Relaxed structures from a DFT study of the etch step (*O)2SiF2 + HF(g) + NH3(g) → (*O)SiF3 + *OH + NH3(g) (HF breaking the Si-O back bond, with NH3 as the proton's relay) on amorphous SiO2 with 4.1 OH per nm²

They can include metastable forms and reference structures, such as a clean host or a free molecule. Learned potentials proposed many of the starting structures, and made any amorphous part.

A slab (F3H11O58Si29), relaxed in r2SCAN+rVV10 with the first 34 atoms held:
101
Lattice="12.0481 0 0 -0.1842 12.0409 0 0 0 27.5" pbc="T T F"
H 6.495 8.504 6
H 1.397 2.37 6.221
H 5.891 4.253 6.189
H 11.44 11.547 6.235
O 0.269 11.591 6.618
O 0.771 2.226 6.933
O 8.161 3.645 7.092
H 10.633 4.226 7.212
Si 6.606 3.958 7.436
Si 6.571 8.685 7.449
Si 0.771 0.764 7.654
O 7.192 10.182 7.743
H 2.94 4.14 7.884
Si 9.444 3.98 8.027
O 5.941 2.668 8.148
O 7.549 7.546 8.092
O 5.076 8.57 8.086
O 2.237 0.405 8.21
O 6.488 5.182 8.481
O 9.145 0.083 8.704
O 11.695 0.874 8.784
O 9.067 5.368 8.81
O 3.884 10.753 8.875
O 9.703 2.679 8.951
Si 7.654 6.183 8.968
Si 7.948 10.878 9
Si 3.326 0.06 9.347
Si 10.2 1.178 9.301
Si 4.285 9.267 9.312
O 8.806 9.659 9.647
O 2.968 8.441 9.835
O 6.863 11.426 10.101
O 5.329 9.28 10.562
O 2.308 11.819 10.685
Si 3.015 4.298 9.332
O 3.005 5.891 9.483
O 4.47 1.165 9.66
Si 5.362 2.515 9.662
O 4.386 3.749 9.988
O 1.809 3.585 10.15
O 7.291 6.483 10.498
Si 2.84 7.03 10.586
O 6.543 2.624 10.782
O 10.356 1.111 10.901
Si 9.167 9.462 11.228
O 1.387 6.797 11.286
O 11.73 3.303 11.544
O 10.65 9.987 11.525
O 4.112 7.05 11.602
Si 1.3 3.316 11.666
Si 7.098 11.515 11.708
O 9.054 3.217 11.772
O 8.984 7.951 11.75
Si 10.464 2.376 11.91
Si 4.981 8.4 11.93
O 8.001 0.878 12.016
Si 7.619 2.442 11.977
Si 7.649 7.042 11.967
Si 1.991 0.28 12.134
O 8.134 10.35 12.107
O 1.931 1.915 12.215
O 0.31 11.785 12.345
O 6.404 7.926 12.537
O 1.7 4.58 12.635
O 5.855 11.434 12.736
H 8.564 5.182 12.78
Si 1.167 6.12 12.751
Si 11.407 10.586 12.819
O 4.036 9.286 12.891
O 7.909 5.85 13.014
O 2.733 11.615 13.257
O 10.724 1.848 13.401
O 11.703 6.11 13.387
O 0.214 9.34 13.396
O 7.138 2.811 13.473
O 1.939 7.184 13.72
O 10.348 11.248 13.876
Si 3.388 10.308 13.97
Si 1.169 8.475 14.383
H 7.943 10.376 14.399
Si 5.944 11.403 14.399
Si 10.309 0.714 14.48
O 8.768 1.034 14.832
Si 7.422 1.949 14.846
O 2.307 9.498 14.883
O 7.121 10.425 14.893
O 4.549 10.817 14.95
O 6.227 0.871 14.966
Si 11.399 6.429 14.965
O 9.811 6.704 15.136
O 0.16 7.77 15.453
O 11.27 0.786 15.776
O 11.854 5.126 15.814
H 7.207 3.871 15.966
F 7.493 5.836 15.995
O 7.506 2.966 16.087
H 11.285 1.602 16.28
Si 8.724 6.763 16.3
F 8.197 8.214 16.505
H -0.022 5.236 16.752
F 9.36 6.261 17.648

A slab (F3H11O58Si29), relaxed in r2SCAN+rVV10 with the first 34 atoms held:
101
Lattice="12.0481 0 0 -0.1842 12.0409 0 0 0 27.5" pbc="T T F"
H 6.495 8.504 6
H 1.397 2.37 6.221
H 5.891 4.253 6.189
H 11.44 11.547 6.236
O 0.269 11.59 6.618
O 0.771 2.226 6.933
O 8.161 3.645 7.092
H 10.634 4.226 7.212
Si 6.606 3.958 7.436
Si 6.571 8.685 7.449
Si 0.771 0.764 7.654
O 7.192 10.182 7.744
H 2.94 4.14 7.884
Si 9.444 3.98 8.027
O 5.941 2.668 8.148
O 7.549 7.546 8.092
O 5.076 8.57 8.086
O 2.237 0.405 8.21
O 6.488 5.182 8.481
O 9.145 0.083 8.704
O 11.695 0.874 8.784
O 9.067 5.368 8.81
O 3.884 10.753 8.875
O 9.703 2.679 8.951
Si 7.654 6.183 8.968
Si 7.948 10.878 9
Si 3.326 0.06 9.346
Si 10.2 1.178 9.301
Si 4.285 9.267 9.312
O 8.806 9.659 9.647
O 2.968 8.441 9.835
O 6.863 11.426 10.101
O 5.329 9.28 10.562
O 2.308 11.819 10.685
Si 3.022 4.297 9.328
O 3.014 5.891 9.476
O 4.469 1.165 9.659
Si 5.36 2.513 9.657
O 4.393 3.751 9.991
O 1.819 3.574 10.136
O 7.288 6.455 10.512
Si 2.837 7.027 10.578
O 6.552 2.618 10.761
O 10.355 1.094 10.902
Si 9.159 9.468 11.232
O 1.381 6.792 11.268
O 11.748 3.293 11.525
O 10.634 10.004 11.546
O 4.106 7.048 11.601
O 9.069 3.191 11.706
Si 1.315 3.312 11.655
O 8.988 7.951 11.745
Si 7.084 11.508 11.714
Si 10.477 2.376 11.896
Si 7.639 2.453 11.943
Si 4.974 8.4 11.926
Si 7.663 7.043 11.967
Si 1.983 0.28 12.131
O 7.957 0.88 12.071
O 8.107 10.334 12.103
O 1.945 1.914 12.212
O 0.302 11.793 12.347
O 6.399 7.923 12.525
O 1.734 4.582 12.61
Si 1.177 6.115 12.734
O 5.821 11.408 12.72
Si 11.372 10.622 12.844
O 4.041 9.276 12.907
O 8.064 5.915 13.047
H 7.571 5.094 13.151
O 2.724 11.609 13.251
O 10.731 1.873 13.395
O 7.153 2.95 13.417
O 11.732 6.066 13.402
O 0.164 9.374 13.452
O 1.928 7.211 13.69
O 10.314 11.31 13.876
Si 3.382 10.311 13.97
Si 1.146 8.484 14.382
Si 5.917 11.49 14.378
Si 10.263 0.769 14.487
H 7.502 9.893 14.554
F 8.295 8.176 14.735
O 8.749 1.209 14.845
Si 7.379 2.068 14.804
O 6.179 0.986 14.862
O 2.302 9.496 14.881
O 7.206 10.719 14.944
O 4.541 10.856 14.939
Si 11.555 6.298 15.015
O 9.98 6.285 15.37
O 0.166 7.736 15.458
Si 8.631 7.017 15.745
O 11.202 0.817 15.801
O 0.23 5.066 15.776
F 7.427 6.006 15.804
H 7.12 4 15.93
O 7.355 3.078 16.055
H 11.147 1.593 16.36
H 0.705 5.247 16.589
F 8.722 7.669 17.164

A slab (F3H11O58Si29), relaxed in r2SCAN+rVV10 with the first 34 atoms held:
101
Lattice="12.0481 0 0 -0.1842 12.0409 0 0 0 27.5" pbc="T T F"
H 6.495 8.504 6
H 1.397 2.37 6.221
H 5.891 4.253 6.189
H 11.44 11.547 6.235
O 0.269 11.591 6.618
O 0.771 2.226 6.933
O 8.161 3.645 7.092
H 10.633 4.226 7.212
Si 6.606 3.958 7.436
Si 6.571 8.685 7.449
Si 0.771 0.764 7.654
O 7.192 10.182 7.743
H 2.94 4.14 7.884
Si 9.444 3.98 8.027
O 5.941 2.668 8.148
O 7.549 7.546 8.092
O 5.076 8.57 8.086
O 2.237 0.405 8.21
O 6.488 5.182 8.481
O 9.145 0.083 8.704
O 11.695 0.874 8.784
O 9.067 5.368 8.81
O 3.884 10.753 8.875
O 9.703 2.679 8.951
Si 7.654 6.183 8.968
Si 7.948 10.878 9
Si 3.326 0.06 9.347
Si 10.2 1.178 9.301
Si 4.285 9.267 9.312
O 8.806 9.659 9.647
O 2.968 8.441 9.835
O 6.863 11.426 10.101
O 5.329 9.28 10.562
O 2.308 11.819 10.685
Si 3.013 4.298 9.332
O 3.02 5.894 9.462
O 4.473 1.164 9.66
Si 5.367 2.515 9.672
O 4.381 3.745 9.987
O 1.801 3.61 10.163
O 7.296 6.451 10.521
Si 2.847 7.021 10.574
O 6.524 2.633 10.822
O 10.327 1.073 10.902
Si 9.2 9.466 11.213
O 1.401 6.787 11.273
O 11.714 3.252 11.54
O 10.697 9.957 11.488
O 4.129 7.037 11.583
Si 1.279 3.313 11.67
O 8.988 7.95 11.732
Si 7.102 11.474 11.716
O 9.044 3.162 11.782
Si 10.447 2.331 11.925
Si 7.628 7.107 11.945
Si 4.938 8.42 11.913
Si 7.603 2.439 12.026
Si 2 0.288 12.135
O 7.919 0.86 12.078
O 8.191 10.36 12.088
O 1.94 1.921 12.214
O 0.326 11.779 12.331
O 6.386 8.011 12.512
O 1.636 4.577 12.658
Si 1.143 6.135 12.742
O 5.864 11.265 12.736
O 3.942 9.267 12.849
Si 11.437 10.563 12.79
O 7.809 5.987 13.106
O 11.67 6.196 13.324
O 2.74 11.632 13.271
O 10.734 1.786 13.407
O 0.244 9.311 13.355
O 7.164 2.816 13.546
O 1.951 7.164 13.718
O 10.387 11.2 13.859
Si 3.351 10.292 13.961
Si 1.173 8.451 14.375
Si 5.952 11.281 14.395
Si 10.296 0.649 14.481
F 5.776 5.347 14.604
Si 7.193 6.011 14.583
O 8.768 0.999 14.84
Si 11.151 6.645 14.825
O 9.686 7.342 14.767
O 6.225 0.756 14.901
Si 7.39 1.863 14.877
H 9.664 8.29 14.924
H 7.069 9.444 14.95
O 2.282 9.495 14.891
O 7.187 10.4 14.948
O 4.55 10.702 14.937
F 6.985 7.45 15.198
O 0.148 7.764 15.43
H 11.651 4.626 15.635
F 8.102 5.203 15.579
O 11.228 0.738 15.801
O 11.018 5.336 15.76
O 7.276 2.711 16.232
H 7.639 3.599 16.265
H 10.89 1.214 16.561
